Relaxed structures: amorphous Ta93Zn7 oxide

A learned potential made each cell by melting and quenching, and DFT then relaxed it at 0 K.

A cell of the glass, with its volume free (O72Ta28Zn2), relaxed in r2SCAN+rVV10:
102
Lattice="11.0869 0 0 0 11.0869 0 0 0 11.0869" pbc="T T T"
O 5.839 7.139 0.026
O 1.115 0.479 0.076
O 3.092 3.949 0.201
O 7.556 11.065 0.179
Ta 9.356 4.372 0.383
O 7.608 5.413 0.362
O 2.887 6.355 0.475
O 10.285 9.855 0.626
Ta 8.479 9.59 0.875
Ta 1.154 9.853 0.944
O 8.111 7.683 1.026
O 10.729 3.087 1.055
O 5.819 2.53 1.315
O 0.826 7.939 1.322
O 3.655 1.365 1.366
O 8.28 3.319 1.514
O 10.286 5.68 1.457
O 4.15 8.503 1.746
Ta 6.622 6.398 1.822
Ta 3.152 4.962 1.934
O 4.915 5.555 1.899
Ta 0.388 6.646 2.54
O 1.204 4.573 2.57
Ta 5.05 1.687 2.714
O 8.152 10.018 2.675
O 1.76 10.229 2.665
O 5.133 10.853 2.826
Ta 0.007 3.069 2.913
O 2.438 6.518 2.946
O 7.173 5.098 3.05
O 3.684 3.426 3.098
O 6.332 7.848 3.075
O 7.173 1.362 3.19
O 10.07 7.792 3.223
O 1.178 1.7 3.297
Ta 7.793 3.261 3.337
Ta 4.905 9.05 3.392
O 9.472 1.938 3.489
O 9.6 4.325 3.658
Ta 8.706 0.187 4.014
O 10.54 10.824 4.048
O 5.764 2.926 4.208
Ta 1.368 11.072 4.424
O 3.526 8.348 4.503
O 4.358 5.843 4.599
O 0.666 6.758 4.611
O 3.293 11.04 4.934
Ta 2.627 6.696 5.013
O 0.241 3.629 5.083
Ta 4.305 4.011 5.061
Ta 9.917 7.788 5.129
O 5.767 9.664 5.161
O 7.931 3.553 5.337
O 8.755 9.257 5.267
O 8.968 6.236 5.409
O 1.065 9.588 5.647
O 7.972 0.609 5.692
Ta 9.634 4.362 5.708
O 2.449 4.776 5.674
O 3.336 2.525 5.85
O 1.047 1.246 5.876
Zn 6.762 2.141 6.199
Ta 4.562 10.547 6.349
Ta 1.587 2.967 6.357
O 5.451 4.224 6.524
Zn 7.471 9.912 6.501
O 5.245 1.092 6.72
O 2.37 7.333 6.758
O 10.812 7.877 6.848
O 9.678 2.769 6.959
O 10.44 5.244 7.256
Ta 1.488 8.954 7.43
O 3.278 9.705 7.475
O 6.099 9.876 7.791
O 7.106 2.995 8.046
O 1.296 2.753 8.169
O 1.08 10.691 8.331
O 8.779 7.424 8.424
Ta 8.884 2.167 8.528
Ta 5.765 4.341 8.466
O 3.792 4.561 8.507
Ta 10.559 6.671 8.531
O 7.994 0.479 8.554
O 6.648 5.934 8.84
O 0.712 8.084 8.996
O 3.543 7.117 9.342
Ta 1.162 1.111 9.371
O 10.393 1.441 9.414
O 0.972 5.496 9.368
Ta 6.58 10.605 9.565
O 2.999 1.674 9.7
O 9.004 3.572 9.795
Ta 2.747 5.452 9.817
O 5.51 1.019 9.943
Ta 7.763 6.978 10.059
O 7.716 8.952 10.086
O 5.485 3.657 10.163
O 9.574 6.092 10.184
O 5.1 9.531 10.247
Ta 4.353 2.204 10.884
Ta 4.087 8.14 10.92
O 2.498 9.277 10.884

A cell of the glass, with its volume free (O72Ta28Zn2), relaxed in r2SCAN+rVV10:
102
Lattice="10.9538 0 0 0 10.9538 0 0 0 10.9538" pbc="T T T"
O 2.734 6.969 0.025
O 1.409 1.261 0.268
Ta 7.933 3.024 0.253
O 1.139 4.243 0.314
O 6.158 4.137 0.387
O 6.341 9.99 0.411
O 5.087 6.405 0.528
Ta 5.289 8.414 0.565
Zn 10.853 0.053 0.67
O 9.665 2.777 0.725
O 4.286 2.304 0.847
O 1.069 9.339 0.76
Ta 1.547 5.756 1.181
Zn 0.555 2.735 1.341
O 3.791 9.103 1.457
Ta 7.313 0.186 1.554
O 8.159 4.637 1.639
O 9.369 7.012 1.64
Ta 6.395 5.603 1.734
O 6.933 2.066 1.82
O 6.696 7.814 1.774
O 9.339 10.892 1.827
O 2.987 5.14 2.22
Ta 2.115 9.156 2.398
O 0.181 5.322 2.502
O 5.524 0.29 2.57
O 1.66 7.464 2.64
Ta 4.838 2.221 2.664
O 5.555 4.118 2.762
O 0.649 10.453 2.892
O 3.275 0.91 3.024
O 0.866 2.065 3.144
Ta 9.376 5.487 3.071
O 5.206 6.496 3.212
O 7.642 10.026 3.166
O 7.592 6.285 3.479
O 9.32 3.581 3.682
Ta 9.735 10.205 3.656
Ta 4.028 5.198 3.838
Ta 7.139 8.202 3.753
O 3.57 3.213 3.852
O 9.224 8.45 3.949
O 5.392 9.026 3.89
O 2.795 9.809 4.17
Ta 1.609 0.854 4.288
Ta 4.577 10.701 4.314
O 5.454 1.667 4.538
O 9.053 0.777 4.552
O 9.732 5.824 4.939
O 2.888 6.188 4.999
Ta 9.431 2.537 5.17
O 0.19 10.415 5.183
O 5.025 4.497 5.407
O 3.16 1.083 5.497
O 0.492 2.083 5.659
O 7.227 8.519 5.653
Ta 4.405 2.777 5.824
O 7.768 2.713 5.97
O 5.369 10.508 6.061
O 1.651 8.365 6.429
O 2.731 3.421 6.536
O 10.004 3.763 6.642
O 10.081 7.77 6.641
Ta 2.997 7.084 6.677
O 4.533 8.112 6.748
Ta 9.87 5.981 6.841
Ta 0.216 9.542 6.982
Ta 0.955 3.467 7.057
Ta 6.186 9.107 7.109
O 7.96 5.025 7.233
O 0.768 5.459 7.166
O 5.555 2.668 7.312
O 9.412 10.185 7.478
O 1.221 0.025 7.677
O 3.688 5.624 7.721
Ta 7.397 3.028 7.881
O 6.908 7.498 8.013
O 8.499 1.601 8.243
O 6.96 10.174 8.449
O 0.922 2.612 8.653
O 2.639 7.479 8.656
O 0.27 8.697 8.829
Ta 7.405 5.96 8.874
O 9.4 6.443 8.909
O 5.701 5.14 9.064
Ta 8.769 10.81 9.145
O 3.452 1.864 9.286
Ta 1.761 0.924 9.407
O 8.198 4.015 9.495
Ta 4.027 6.259 9.519
O 6.378 2.4 9.585
O 10.541 0.312 9.697
O 4.963 8.071 9.692
O 2.51 10.102 9.731
Ta 1.63 8.437 10.021
Ta 4.683 3.088 10.156
O 3.492 4.557 10.208
O 8.937 9.156 10.383
O 7.628 6.497 10.736
O 8.014 0.943 10.8
Ta 9.395 7.378 10.758
O 0.332 6.964 10.859

A cell of the glass, with its volume free (O72Ta28Zn2), relaxed in r2SCAN+rVV10:
102
Lattice="11.1643 0 0 0 11.1643 0 0 0 11.1643" pbc="T T T"
O 1.618 0.491 0.224
O 4.682 4.405 0.278
O 7.494 3.293 0.468
O 0.76 5.457 0.497
Ta 9.539 8.681 0.622
O 3.15 9.594 0.584
O 5.648 6.777 0.81
Ta 3.558 0.255 0.921
Ta 3.869 7.869 0.896
O 7.595 9.278 0.924
O 2.24 3.023 0.954
Ta 6.564 4.994 0.993
O 5.34 11.031 1.421
Ta 0.15 10.958 1.533
O 10.58 7.574 1.675
O 0.264 1.722 1.916
O 2.486 7.143 1.878
O 7.889 5.636 2.13
O 9.742 10.149 2.065
Ta 0.734 6.12 2.17
O 4.972 8.705 2.319
Ta 6.624 10.006 2.443
O 3.069 1.08 2.492
O 5.742 4.073 2.454
O 1.304 10.09 2.747
O 10.398 5.176 2.857
O 1.663 4.602 2.979
O 7.485 0.411 3.056
Ta 2.136 2.784 3.095
O 8.576 3.144 3.536
O 7.058 8.515 3.571
Ta 8.784 5.096 3.824
O 4.928 6.196 3.848
O 3.632 3.251 4.023
O 0.597 7.55 4.135
Ta 5.257 7.954 4.165
Ta 5.394 4.196 4.299
O 1.042 2.023 4.444
O 9.034 6.988 4.36
O 3.381 8.496 4.362
Ta 1.628 9.092 4.389
O 5.441 10.27 4.373
Ta 7.833 1.693 4.45
O 9.646 0.908 4.703
O 6.102 2.453 4.691
O 7.076 4.992 4.771
O 10.814 9.806 5.018
O 1.896 10.943 5.307
Ta 9.994 8.104 5.447
Ta 0.086 0.762 5.532
O 9.751 4.673 5.575
O 7.318 0.208 5.843
O 4.613 4.766 6.034
O 5.822 8.27 6.024
Ta 5.883 10.152 6.185
O 8.188 2.633 6.338
O 1.757 8.804 6.422
O 10.89 2.322 6.715
O 10.959 7.149 6.746
O 8.732 8.447 6.826
O 4.209 10.561 6.945
O 2.156 4.141 7.106
Ta 9.31 3.962 7.199
Ta 2.341 10.629 7.243
O 0.319 11.04 7.342
Zn 7.708 1.162 7.544
O 2.403 1.381 7.539
Ta 3.817 5.149 7.603
Ta 1.179 2.823 7.936
O 8.783 5.725 7.94
O 2.579 6.611 7.859
Ta 1.185 7.832 8.058
O 6.593 10.626 8.177
O 5.215 6.303 8.258
O 10.809 4.056 8.41
O 9.224 0.556 8.498
Ta 9.255 7.462 8.522
O 10.658 9 8.5
O 2.037 9.504 8.776
O 8.27 2.963 8.892
O 4.158 3.763 8.853
O 0.027 6.721 9.12
O 7.343 8.057 9.062
Ta 10.583 10.836 9.249
O 0.503 1.414 9.35
O 1.718 3.436 9.818
Ta 5.831 7.021 9.878
Ta 7.039 10.031 9.91
Zn 10.861 5.131 10.131
O 8.961 9.789 10.064
O 6.928 5.542 10.273
O 3.832 7.098 10.34
O 5.526 9.023 10.44
O 7.297 0.679 10.542
O 9.248 7.274 10.505
Ta 8.511 2.206 10.556
Ta 3.583 3.274 10.612
O 4.156 1.489 10.712
O 10.187 3.363 10.941
O 10.091 0.874 11.079
O 11.134 9.693 11.134
Ta 0.598 2.277 11.159

A cell of the glass, with its volume free (O72Ta28Zn2), relaxed in r2SCAN+rVV10:
102
Lattice="11.3011 0 0 0 11.3011 0 0 0 11.3011" pbc="T T T"
Ta 9.499 6.674 0.048
Ta 3.754 8.307 0.32
O 9.491 8.559 0.309
O 3.656 10.281 0.449
Ta 9.551 3.202 0.472
O 10.796 4.762 0.746
O 0.12 7.131 0.668
O 3.122 6.372 0.779
Ta 3.467 2.569 0.905
Ta 11.284 9.102 0.915
Ta 1.363 5.549 1.176
O 0.656 10.995 1.178
O 10.592 1.912 1.319
O 5.332 2.332 1.337
O 2.005 8.841 1.283
O 2.04 3.818 1.486
O 8.172 3.231 1.742
O 5.002 7.968 1.726
O 8.883 6.405 1.878
O 2.91 1.15 2.128
Ta 2.802 10.574 2.301
O 10.322 9.706 2.492
Ta 10.871 0.467 2.64
Ta 6.47 3.156 2.614
O 8.92 0.38 2.733
O 1.341 6.513 2.789
O 4.559 10.49 2.994
O 6.926 9.454 3.09
O 4.812 4.094 3.336
O 7.078 4.963 3.309
Ta 5.108 8.64 3.519
O 3.057 8.793 3.536
Ta 8.258 6.643 3.622
O 1.317 10.864 3.588
Ta 8.565 10.066 3.747
O 0.07 1.958 3.809
O 6.685 1.95 3.899
O 4.169 6.799 4.154
O 6.492 7.148 4.232
O 9.069 8.258 4.153
Ta 2.128 7.253 4.356
Ta 5.45 5.327 4.58
O 10.34 10.973 4.694
O 0.698 8.404 4.82
O 1.859 5.396 4.864
O 9.1 5.786 5.016
Zn 7.619 1.273 5.399
Ta 0.714 10.256 5.409
O 7.691 10.601 5.416
O 9.112 2.453 5.485
O 5.236 9.209 5.457
Ta 11.202 2.401 5.628
O 10.767 4.199 5.78
O 6.933 4.424 5.772
O 4.306 4.748 5.968
O 2.547 9.854 6.002
Ta 8.787 4.261 6.127
O 1.189 0.831 6.173
O 1.793 3.192 6.298
O 2.704 7.158 6.384
O 5.976 0.903 6.55
Ta 2.495 5.065 6.582
Ta 6.085 10.284 6.726
O 11.091 9.789 7.058
Ta 3.33 8.795 7.355
O 10.792 2.082 7.542
O 0.843 5.404 7.631
Ta 2.111 1.884 7.786
O 4.482 10.376 7.777
O 7.885 1.746 7.87
O 3.976 2.073 7.852
O 7.269 6.543 7.934
O 4.975 7.829 7.881
O 8.808 4.355 8.03
O 7.132 9.502 8.107
Ta 5.889 1.995 8.23
O 3.419 5.149 8.35
O 1.945 9.063 8.502
O 1.618 0.368 8.846
Ta 0.377 10.281 8.774
Ta 9.445 1.774 8.918
O 1.589 3.171 8.946
O 6.285 3.719 8.89
Ta 6.419 8.006 9.11
O 10.077 0.045 9.181
Ta 0.301 4.766 9.27
Ta 7.427 5.237 9.254
O 5.883 0.842 9.595
O 10.409 6.169 9.681
O 10.494 3.249 9.87
O 5.659 6.07 9.933
O 3.303 7.531 9.961
Ta 3.778 5.61 10.091
O 7.893 7.155 10.224
O 1.646 5.347 10.434
O 0.223 9.363 10.356
Zn 4.462 0.063 10.48
O 5.409 8.821 10.487
O 8.567 2.005 10.602
O 3.232 1.556 10.739
O 8.441 4.845 10.87
O 4.091 4.074 11.075

A cell of the glass, with its volume free (O72Ta28Zn2), relaxed in r2SCAN+rVV10:
102
Lattice="11.2311 0 0 0 11.2311 0 0 0 11.2311" pbc="T T T"
O 8.74 3.165 0.172
O 1.571 9.603 0.168
Ta 5.225 8.919 0.299
O 2.889 3.828 0.725
O 3.582 7.842 0.729
O 7.627 1.198 1.135
O 0.02 2.639 1.068
O 9.093 8.857 1.082
Ta 9.771 1.405 1.209
O 5.537 2.893 1.358
Ta 1.911 8.388 1.641
O 1.392 6.529 1.669
O 5.738 10.416 1.695
O 0.164 0.349 1.758
O 6.062 7.829 1.761
Ta 3.912 3.165 2.267
O 0.104 8.652 2.333
O 9.092 11.076 2.413
Ta 7.077 0.021 2.608
O 2.826 1.713 2.58
O 2.448 9.998 2.729
O 9.349 2.365 2.944
Ta 9.689 9.251 2.919
O 3.38 4.899 2.976
O 8.643 7.429 3.061
O 0.678 4.305 3.232
Ta 1.27 0.457 3.251
O 2.738 7.705 3.395
Ta 1.647 5.941 3.491
Ta 6.494 7.937 3.592
O 7.582 9.642 3.564
O 6.454 1.076 4.015
Ta 10.492 3.34 4.026
O 9.29 4.897 3.955
O 4.898 3.337 4.104
O 5.628 6.256 4.11
O 0.572 1.896 4.198
O 5.036 8.93 4.224
O 11.163 10.521 4.18
O 0.117 6.56 4.441
Ta 3.136 9.359 4.568
O 2.661 0.023 4.707
Ta 9.433 6.624 4.667
Ta 4.405 5.062 4.831
O 9.886 8.627 4.862
O 2.658 5.702 5.179
O 7.586 7.513 5.254
O 1.63 8.721 5.429
Ta 6.027 2.015 5.654
O 4.155 1.685 5.875
O 7.282 3.348 5.885
O 10.336 3.396 5.944
Ta 11.148 9.611 6.068
O 3.787 9.948 6.438
O 9.098 6.095 6.498
O 4.849 4.834 6.626
Ta 2.766 0.681 6.69
O 1.106 10.971 6.66
O 6.578 0.685 6.839
O 1.694 2.313 6.784
Zn 8.655 4.16 6.888
O 5.715 7.801 7.036
Ta 7.46 7.145 7.194
O 9.829 10.437 7.193
O 0.813 5.133 7.314
O 0.075 8.128 7.347
O 3.188 7.26 7.395
Ta 0.3 3.252 7.59
Ta 1.403 6.854 7.801
O 5.447 2.648 7.859
O 7.016 5.498 7.996
Ta 4.326 8.773 8
O 10.386 1.788 8.126
O 3.528 0.647 8.444
Ta 5.471 4.435 8.475
O 8.16 8.109 8.548
Ta 5.721 0.796 8.645
O 9.676 4.215 8.587
O 5.565 10.169 8.574
Ta 10.236 0.051 8.915
O 2.732 9.405 8.89
O 1.258 3.271 9.244
O 0.774 11.119 9.191
O 4.115 5.081 9.481
O 7.357 1.164 9.563
O 1.546 6.767 9.602
O 4.821 7.956 9.783
O 9.875 9.544 9.791
O 6.717 3.987 10.008
Ta 2.429 10.782 10.205
O 5.096 1.702 10.311
Zn 3.341 6.639 10.329
Ta 9.426 4.651 10.387
Ta 8.657 8.392 10.546
O 9.793 0.765 10.692
O 8.872 6.458 10.652
O 6.947 9.151 10.736
O 11.14 4.656 10.91
O 2.08 1.337 10.951
Ta 6.697 2.383 11.037
O 4.134 10.392 11.015
Ta 1.39 3.089 11.108

A cell of the glass, with its volume free (O72Ta28Zn2), relaxed in r2SCAN+rVV10:
102
Lattice="11.3353 0 0 0 11.3353 0 0 0 11.3353" pbc="T T T"
Ta 2.218 2.63 0.139
O 3.408 4.168 0.138
O 9.497 10.471 0.242
Ta 6.678 2.403 0.479
O 11.057 5.102 0.647
O 3.769 10.016 0.565
O 1.816 0.631 0.675
Ta 5.077 4.958 0.698
O 8.194 3.571 0.998
O 10.505 7.826 0.971
O 0.376 9.942 1.239
O 7.953 1.156 1.328
O 4.199 6.625 1.35
O 7.399 10.002 1.398
O 8.673 6.092 1.529
Ta 5.462 9.474 1.547
O 5.331 2.996 1.556
O 1.594 7.905 1.74
O 1.355 3.052 1.813
Ta 8.997 11.138 2.161
O 6.287 5.205 2.32
Ta 0.489 4.733 2.412
Ta 1.08 11.332 2.398
O 5.427 11.105 2.463
O 10.67 0.743 2.601
Ta 8.364 4.495 2.605
Ta 3.054 7.381 2.655
O 6.276 8.052 2.683
O 2.327 5.425 2.774
Ta 11.215 8.387 2.813
O 9.593 9.419 2.763
O 11.195 6.449 3.002
O 3.952 9.116 2.982
O 10.132 3.944 3.134
O 2.755 0.427 3.256
O 7.437 3.018 3.636
O 0.982 9.846 3.569
Ta 6.188 6.563 3.763
O 8.099 0.096 3.857
O 7.955 5.709 4.146
O 4.363 6.251 4.066
Ta 4.243 10.847 4.081
O 0.997 4.333 4.427
O 2.167 7.378 4.425
Ta 7.053 1.465 4.537
O 5.228 1.09 4.675
O 10.611 8.228 4.718
Ta 2.427 5.543 4.881
O 5.626 9.658 5.058
Zn 10.809 3.578 5.242
O 6.55 7.024 5.631
O 3.214 10.705 5.695
O 3.698 4.698 6.032
O 9.179 3.982 6.055
Zn 8.485 5.863 6.119
O 7.74 1.724 6.225
Ta 10.141 8.7 6.385
O 8.292 9.013 6.443
O 0.377 2.603 6.604
O 1.594 5.917 6.614
Ta 6.327 8.711 6.595
O 10.806 10.553 6.605
O 9.983 6.847 7.069
O 4.475 8.625 7.233
Ta 4.05 10.506 7.385
Ta 8.274 3.099 7.527
O 6.187 10.447 7.519
O 4.696 0.992 7.627
O 0.505 8.485 7.564
O 7.42 4.798 7.718
Ta 3.154 5.076 7.86
Ta 0.402 10.522 8.242
O 2.328 3.52 8.338
Ta 0.416 6.602 8.262
O 6.752 7.506 8.321
O 2.385 10.63 8.325
Ta 0.362 2.899 8.395
O 11.208 4.824 8.497
O 9.717 2.716 8.589
O 4.875 5.269 8.57
O 6.994 2.201 8.679
O 0.408 0.964 8.789
Ta 6.081 0.568 8.934
O 2.199 6.372 8.941
Ta 6.635 5.898 9.207
O 10.261 9.841 9.212
O 7.652 10.833 9.445
O 4.532 10.569 9.46
O 8.445 5.591 10.049
O 11.09 7.273 9.966
O 1.24 9.815 10.217
O 3.249 1.434 10.3
O 0.826 3.017 10.422
Ta 2.927 10.896 10.5
O 8.816 8.102 10.597
O 6.193 3.926 10.691
O 5.904 0.985 10.812
Ta 7.77 9.612 10.834
O 5.856 6.304 10.895
Ta 10.878 9.175 10.956
O 6.007 8.984 11.073
Ta 9.681 6.269 11.293
